Relaxed structures: Pm-3m TaIr3(111) on P63/mmc Sc2O2S(0001)

3 cells of TaIr3(111) on 7 of Sc2O2S(0001), with [11-2] along [5-4-10]; the film is strained by −2.0% and −2.0% in the plane and +0.9% along its normal. The learned potential PET-MAD placed the film on the substrate, for up to three pairs of terminations. DFT then relaxed up to 6 Å on each side of the interface, with the rest of the substrate held and the rest of the film rigid, and the same atoms of each slab alone.

The interface (54 Ir, 42 O, 21 S, 42 Sc and 18 Ta atoms), relaxed in r2SCAN+rVV10:
177
Lattice="-1.7637 9.1644 0 -7.0548 -6.1096 0 0 0 44.8" pbc="T T F"
O -7.058 -4.072 7.043
O -5.294 -1.017 7.043
O -1.766 -1.017 7.043
O -7.057 2.038 7.043
O -3.53 2.038 7.043
O -5.294 5.092 7.043
O -1.766 5.092 7.043
Sc -7.059 -2.037 7.619
Sc -3.532 -2.037 7.619
Sc -5.295 1.018 7.619
Sc -1.768 1.018 7.619
Sc -7.059 4.072 7.619
Sc -3.532 4.073 7.619
Sc -1.768 7.127 7.619
S -5.295 -3.056 9.403
S -7.059 -0.001 9.403
S -3.531 -0.001 9.403
S -0.004 -0.001 9.403
S -5.295 3.054 9.403
S -1.768 3.054 9.403
S -3.531 6.108 9.403
Sc -7.058 -2.038 11.191
Sc -3.531 -2.038 11.191
Sc -5.294 1.017 11.191
Sc -1.767 1.016 11.191
Sc -7.058 4.071 11.191
Sc -3.531 4.071 11.191
Sc -1.767 7.126 11.191
O -7.059 -4.073 11.707
O -5.295 -1.019 11.707
O -1.768 -1.019 11.707
O -7.059 2.036 11.707
O -3.531 2.036 11.707
O -5.295 5.091 11.707
O -1.768 5.091 11.707
O -7.055 -2.036 13.337
O -3.527 -2.037 13.337
O -5.291 1.018 13.337
O -1.764 1.018 13.337
O -7.055 4.073 13.337
O -3.527 4.073 13.337
O -1.764 7.128 13.337
Sc -7.055 -4.073 13.861
Sc -5.291 -1.018 13.861
Sc -1.764 -1.018 13.861
Sc -7.055 2.037 13.861
Sc -3.527 2.037 13.861
Sc -5.291 5.091 13.861
Sc -1.764 5.091 13.861
S -5.291 -3.055 15.653
S -7.055 0 15.653
S -3.527 0 15.653
S 0 0 15.653
S -5.291 3.055 15.653
S -1.764 3.055 15.653
S -3.527 6.11 15.653
Sc -7.055 -4.073 17.446
Sc -5.291 -1.018 17.446
Sc -1.764 -1.018 17.446
Sc -7.055 2.037 17.446
Sc -3.527 2.037 17.446
Sc -5.291 5.091 17.446
Sc -1.764 5.091 17.446
O -7.055 -2.036 17.969
O -3.527 -2.037 17.969
O -5.291 1.018 17.969
O -1.764 1.018 17.969
O -7.055 4.073 17.969
O -3.527 4.073 17.969
O -1.764 7.128 17.969
O -7.048 -4.11 19.61
O -5.291 -1.018 19.615
O -1.734 -0.995 19.61
O -3.521 2.014 19.577
O -7.089 2.05 19.61
O -5.313 5.098 19.577
O -1.746 5.108 19.576
Sc -7.065 -2.044 20.104
Sc -3.515 -2.043 20.105
Sc -5.291 1.032 20.105
Sc -1.771 1.041 20.121
Sc -7.031 4.068 20.121
Sc -3.527 4.074 20.109
Sc -1.779 7.11 20.121
S -5.263 3.043 21.835
S -1.763 3.086 21.834
S -3.55 6.093 21.834
S -5.383 -3.142 21.909
S -3.402 -0.038 21.908
S -7.081 0.127 21.907
S -7.054 -6.108 22.317
Sc -3.72 -2.199 23.557
Sc -7.094 -1.784 23.553
Sc -5.049 0.932 23.554
Sc -3.523 4.075 23.63
O -5.286 -1.016 24.042
Sc -1.736 1.133 23.968
Sc -6.966 3.997 23.961
Sc -1.861 7.095 23.97
O -3.453 2.139 24.237
O -5.237 4.98 24.242
O -1.881 5.104 24.238
O -7.492 -3.491 24.465
O -2.035 -1.694 24.459
O -6.343 2.126 24.455
Ta -7.606 -3.136 26.445
Ta -2.302 -1.955 26.437
Ta -5.976 2.042 26.437
Ir -3.27 2.521 26.471
Ir -5.003 4.62 26.467
Ir -2.315 5.073 26.471
Ir -5.884 -5.081 26.605
Ir -4.973 -2.547 26.601
Ir -6.773 -0.528 26.602
Ir -4.125 0.018 26.608
Ir -1.471 0.498 26.603
Ir -8.511 1.518 26.615
Ta -2.952 1.027 28.719
Ir -4.725 3.063 28.7
Ir -2.056 3.544 28.7
Ta -6.458 5.095 28.718
Ir -3.811 5.612 28.698
Ta -1.182 6.095 28.726
Ir -6.484 -2.047 28.799
Ir -3.811 -1.535 28.793
Ir -5.589 0.523 28.792
Ir -0.307 1.532 28.843
Ir -7.344 2.553 28.841
Ir -2.94 8.135 28.84
Ir -6.169 -3.56 31.044
Ta -5.291 -1.02 31.046
Ir -2.651 -0.514 31.043
Ir -7.049 1.014 31.041
Ir -4.406 1.531 31.025
Ir -1.772 2.04 31.041
Ir -6.163 3.569 31.038
Ta -3.527 4.071 31.019
Ir -0.887 4.579 31.027
Ir -5.285 6.103 31.025
Ir -2.644 6.606 31.039
Ta -1.764 9.163 31.07
Ir -4.997 -2.548 33.3
Ir -6.76 -0.513 33.298
Ir -4.113 0 33.298
Ir -1.469 0.506 33.298
Ta -5.878 2.034 33.299
Ir -3.233 2.544 33.3
Ta -0.587 3.052 33.299
Ir -7.641 4.073 33.298
Ir -4.996 4.579 33.298
Ir -2.35 5.091 33.298
Ta -4.114 7.125 33.299
Ir -1.469 7.635 33.3
Ir -7.347 -4.585 35.554
Ir -6.466 -2.039 35.554
Ir -3.819 -1.531 35.555
Ir -5.583 0.507 35.554
Ta -2.938 1.016 35.632
Ir -7.346 2.542 35.555
Ir -4.702 3.053 35.554
Ir -2.055 3.56 35.555
Ta -6.466 5.089 35.632
Ir -3.819 5.598 35.554
Ta -1.175 6.107 35.632
Ir -2.938 8.144 35.554
Ir -6.154 -3.575 37.773
Ir -7.937 -1.516 37.775
Ta -5.287 -1.025 37.759
Ir -2.646 -0.498 37.775
Ir -7.062 1 37.775
Ir -4.391 1.516 37.773
Ir -1.771 2.018 37.775
Ta -8.814 3.048 37.759
Ir -6.173 3.575 37.775
Ta -3.523 4.066 37.759
Ir -5.298 6.091 37.775
Ir -2.627 6.607 37.773

The strained slab of Pm-3m TaIr3(111) alone (54 Ir and 18 Ta atoms), relaxed in r2SCAN+rVV10:
72
Lattice="-1.7637 9.1644 0 -7.0548 -6.1096 0 0 0 25.6" pbc="T T F"
Ir -5.856 -5.067 7.183
Ta -7.64 -3.048 7.199
Ir -4.989 -2.566 7.183
Ta -2.349 -2.03 7.199
Ir -6.785 -0.493 7.187
Ir -4.092 0.024 7.183
Ir -1.494 0.525 7.187
Ir -8.517 1.508 7.183
Ta -5.877 2.043 7.199
Ir -3.226 2.526 7.183
Ir -5.021 4.598 7.187
Ir -2.329 5.115 7.183
Ta -4.702 -4.066 9.323
Ta -8.23 0.007 9.323
Ta -2.939 1.025 9.323
Ir -7.344 -4.574 9.409
Ir -6.464 -2.033 9.409
Ir -3.811 -1.524 9.414
Ir -1.173 -1.015 9.409
Ir -5.58 0.517 9.409
Ir -7.339 2.549 9.414
Ir -4.7 3.059 9.409
Ir -2.047 3.568 9.414
Ir -3.817 5.609 9.409
Ir -6.162 -3.56 11.66
Ir -7.927 -1.521 11.657
Ta -5.283 -1.014 11.689
Ir -2.635 -0.503 11.657
Ir -7.046 1.02 11.657
Ir -4.399 1.531 11.66
Ir -1.755 2.038 11.657
Ta -8.81 3.059 11.689
Ir -6.163 3.57 11.657
Ta -3.519 4.078 11.689
Ir -5.283 6.111 11.657
Ir -2.635 6.622 11.66
Ta -7.632 -3.052 13.928
Ir -4.987 -2.542 13.929
Ir -6.751 -0.507 13.927
Ir -4.104 0.005 13.927
Ir -1.459 0.511 13.927
Ir -8.515 1.531 13.929
Ta -5.869 2.04 13.928
Ir -3.223 2.55 13.929
Ir -7.631 4.078 13.927
Ir -4.987 4.585 13.927
Ir -2.34 5.097 13.927
Ta -4.105 7.131 13.928
Ir -7.337 -4.579 16.183
Ir -6.456 -2.033 16.182
Ir -3.81 -1.525 16.183
Ir -5.573 0.513 16.183
Ir -7.337 2.548 16.183
Ir -4.693 3.058 16.182
Ir -2.046 3.566 16.183
Ir -3.81 5.604 16.183
Ir -2.929 8.149 16.182
Ta -8.22 0.003 16.261
Ta -2.929 1.022 16.261
Ta -6.456 5.095 16.261
Ir -6.145 -3.569 18.402
Ir -7.927 -1.511 18.403
Ta -5.278 -1.02 18.387
Ir -2.636 -0.492 18.403
Ir -7.052 1.005 18.403
Ir -4.381 1.522 18.402
Ir -1.761 2.023 18.403
Ta -8.805 3.053 18.387
Ir -6.163 3.581 18.403
Ta -3.514 4.072 18.387
Ir -5.289 6.097 18.403
Ir -2.617 6.613 18.402
